Relaxed structures: P-3m1 SrMg2Sb2(0001) on P63/mmc MoS2(0001)

4 cells of SrMg2Sb2(0001) on 9 of MoS2(0001), with [1-210] along [11-20]; the film is strained by +1.0% and +1.0% in the plane and −0.6% along its normal. The learned potential PET-MAD placed the film on the substrate, for up to three pairs of terminations. DFT then relaxed up to 6 Å on each side of the interface, with the rest of the substrate held and the rest of the film rigid, and the same atoms of each slab alone.

The interface (24 Mg, 36 Mo, 72 S, 24 Sb and 12 Sr atoms), relaxed in r2SCAN+rVV10:
168
Lattice="9.5243 0 0 -4.7622 8.2483 0 0 0 60.48" pbc="T T F"
S 1.586 0.918 7.633
S 4.761 0.918 7.633
S 7.936 0.918 7.633
S -0.001 3.667 7.633
S 3.174 3.667 7.633
S 6.348 3.667 7.633
S -1.589 6.417 7.633
S 1.586 6.417 7.633
S 4.761 6.417 7.633
Mo -0.002 1.833 9.188
Mo 3.173 1.833 9.188
Mo 6.347 1.833 9.188
Mo -1.59 4.583 9.188
Mo 1.585 4.583 9.188
Mo 4.76 4.583 9.188
Mo -3.177 7.332 9.188
Mo -0.002 7.332 9.188
Mo 3.173 7.332 9.188
S 1.585 0.918 10.744
S 4.76 0.918 10.744
S 7.935 0.918 10.744
S -0.002 3.668 10.744
S 3.173 3.668 10.744
S 6.348 3.668 10.744
S -1.589 6.417 10.744
S 1.585 6.417 10.744
S 4.76 6.417 10.744
S 0 1.833 13.794
S 3.175 1.833 13.794
S 6.349 1.833 13.794
S -1.587 4.582 13.794
S 1.587 4.582 13.794
S 4.762 4.582 13.794
S -3.175 7.332 13.794
S 0 7.332 13.794
S 3.175 7.332 13.794
Mo 1.587 0.916 15.349
Mo 4.762 0.916 15.349
Mo 7.937 0.916 15.349
Mo 0 3.666 15.349
Mo 3.175 3.666 15.349
Mo 6.349 3.666 15.349
Mo -1.587 6.415 15.349
Mo 1.587 6.415 15.349
Mo 4.762 6.415 15.349
S 0 1.833 16.905
S 3.175 1.833 16.905
S 6.349 1.833 16.905
S -1.587 4.582 16.905
S 1.587 4.582 16.905
S 4.762 4.582 16.905
S -3.175 7.332 16.905
S 0 7.332 16.905
S 3.175 7.332 16.905
S 1.587 0.916 19.995
S 4.762 0.916 19.995
S 7.937 0.916 19.995
S 0 3.666 19.995
S 3.175 3.666 19.995
S 6.349 3.666 19.995
S -1.587 6.415 19.995
S 1.587 6.415 19.995
S 4.762 6.415 19.995
Mo 0 1.833 21.551
Mo 3.175 1.833 21.551
Mo 6.349 1.833 21.551
Mo -1.587 4.582 21.551
Mo 1.587 4.582 21.551
Mo 4.762 4.582 21.551
Mo -3.175 7.332 21.551
Mo 0 7.332 21.551
Mo 3.175 7.332 21.551
S 1.587 0.916 23.106
S 4.762 0.916 23.106
S 7.937 0.916 23.106
S 0 3.666 23.106
S 3.175 3.666 23.106
S 6.349 3.666 23.106
S -1.587 6.415 23.106
S 1.587 6.415 23.106
S 4.762 6.415 23.106
S -0.006 1.825 26.128
S 3.19 1.825 26.128
S 1.592 4.593 26.127
S 6.354 1.842 26.177
S -1.602 4.592 26.185
S 4.786 4.593 26.186
S -3.17 7.307 26.187
S -0.005 7.324 26.177
S 3.189 7.324 26.178
Mo 1.592 0.926 27.681
Mo 4.764 0.917 27.716
Mo 7.945 0.917 27.717
Mo 0.014 3.658 27.68
Mo 3.17 3.658 27.68
Mo 1.592 6.409 27.716
Mo 6.355 3.656 27.757
Mo -1.575 6.417 27.758
Mo 4.76 6.417 27.759
S 0.019 1.84 29.242
S 3.166 1.84 29.242
S 1.592 4.564 29.241
S 6.354 1.809 29.302
S -1.548 4.56 29.301
S 4.733 4.56 29.301
S 0.024 7.341 29.302
S 3.159 7.341 29.303
S -3.169 7.37 29.301
Mg 1.593 8.232 31.895
Mg -0.832 4.134 31.953
Mg 4.015 4.134 31.952
Mg -3.17 8.186 31.952
Sb 3.981 1.355 32.651
Sb 8.73 1.357 32.655
Sb 1.592 5.489 32.655
Sb 6.354 5.485 32.763
Sr 1.591 2.735 34.7
Sr 6.353 2.722 34.723
Sr -0.779 6.866 34.723
Sr 3.96 6.866 34.723
Sb -0.79 4.109 36.717
Sb 3.972 4.109 36.717
Sb -3.171 8.234 36.717
Sb 1.591 8.234 36.717
Mg 3.972 1.36 37.603
Mg 8.734 1.36 37.603
Mg 1.591 5.484 37.603
Mg 6.353 5.484 37.603
Mg -0.79 4.11 39.614
Mg 3.972 4.11 39.614
Mg -3.171 8.234 39.614
Mg 1.591 8.234 39.614
Sb 3.972 1.36 40.5
Sb 8.734 1.36 40.5
Sb 1.591 5.484 40.5
Sb 6.353 5.484 40.5
Sr 1.591 2.735 42.498
Sr 6.353 2.735 42.498
Sr -0.79 6.859 42.498
Sr 3.972 6.859 42.498
Sb -0.79 4.109 44.496
Sb 3.972 4.109 44.496
Sb -3.171 8.234 44.496
Sb 1.591 8.234 44.496
Mg 3.972 1.36 45.382
Mg 8.734 1.36 45.382
Mg 1.591 5.484 45.382
Mg 6.353 5.484 45.382
Mg -0.79 4.11 47.393
Mg 3.972 4.11 47.393
Mg -3.171 8.234 47.393
Mg 1.591 8.234 47.393
Sb 3.972 1.36 48.279
Sb 8.734 1.36 48.279
Sb 1.591 5.484 48.279
Sb 6.353 5.484 48.279
Sr 1.59 2.738 50.251
Sr 6.352 2.738 50.251
Sr -0.791 6.862 50.251
Sr 3.971 6.862 50.251
Sb -0.793 4.109 52.343
Sb 3.969 4.109 52.343
Sb -3.174 8.233 52.343
Sb 1.588 8.233 52.343
Mg 3.967 1.359 52.871
Mg 8.729 1.359 52.871
Mg 1.586 5.483 52.871
Mg 6.348 5.483 52.871

The strained slab of P-3m1 SrMg2Sb2(0001) alone (24 Mg, 24 Sb and 12 Sr atoms), relaxed in r2SCAN+rVV10:
60
Lattice="9.5243 0 0 -4.7622 8.2483 0 0 0 34.56" pbc="T T F"
Mg -0.789 4.11 6.908
Mg 3.971 4.11 6.907
Mg -3.173 8.234 6.907
Mg 1.59 8.234 6.907
Sb 3.971 1.361 7.434
Sb 8.735 1.36 7.436
Sb 1.592 5.483 7.436
Sb 6.354 5.486 7.435
Sr 1.596 2.731 9.528
Sr 6.358 2.731 9.526
Sr -0.788 6.855 9.526
Sr 3.974 6.855 9.526
Sb -0.787 4.105 11.499
Sb 3.975 4.105 11.499
Sb -3.168 8.229 11.499
Sb 1.594 8.229 11.499
Mg 3.975 1.356 12.385
Mg 8.737 1.356 12.385
Mg 1.594 5.48 12.385
Mg 6.356 5.48 12.385
Mg -0.787 4.105 14.396
Mg 3.975 4.105 14.396
Mg -3.168 8.229 14.396
Mg 1.594 8.229 14.396
Sb 3.975 1.355 15.282
Sb 8.737 1.355 15.282
Sb 1.594 5.48 15.282
Sb 6.356 5.48 15.282
Sr 1.594 2.73 17.28
Sr 6.356 2.73 17.28
Sr -0.787 6.854 17.28
Sr 3.975 6.854 17.28
Sb -0.787 4.105 19.278
Sb 3.975 4.105 19.278
Sb -3.168 8.229 19.278
Sb 1.594 8.229 19.278
Mg 3.975 1.356 20.164
Mg 8.737 1.356 20.164
Mg 1.594 5.48 20.164
Mg 6.356 5.48 20.164
Mg -0.787 4.105 22.175
Mg 3.975 4.105 22.175
Mg -3.168 8.229 22.175
Mg 1.594 8.229 22.175
Sb 3.975 1.355 23.061
Sb 8.737 1.355 23.061
Sb 1.594 5.48 23.061
Sb 6.356 5.48 23.061
Sr 1.593 2.733 25.032
Sr 6.355 2.733 25.032
Sr -0.788 6.858 25.032
Sr 3.974 6.858 25.032
Sb -0.79 4.104 27.125
Sb 3.972 4.104 27.125
Sb -3.171 8.229 27.125
Sb 1.591 8.229 27.125
Mg 3.969 1.354 27.653
Mg 8.732 1.354 27.653
Mg 1.588 5.478 27.653
Mg 6.35 5.478 27.653
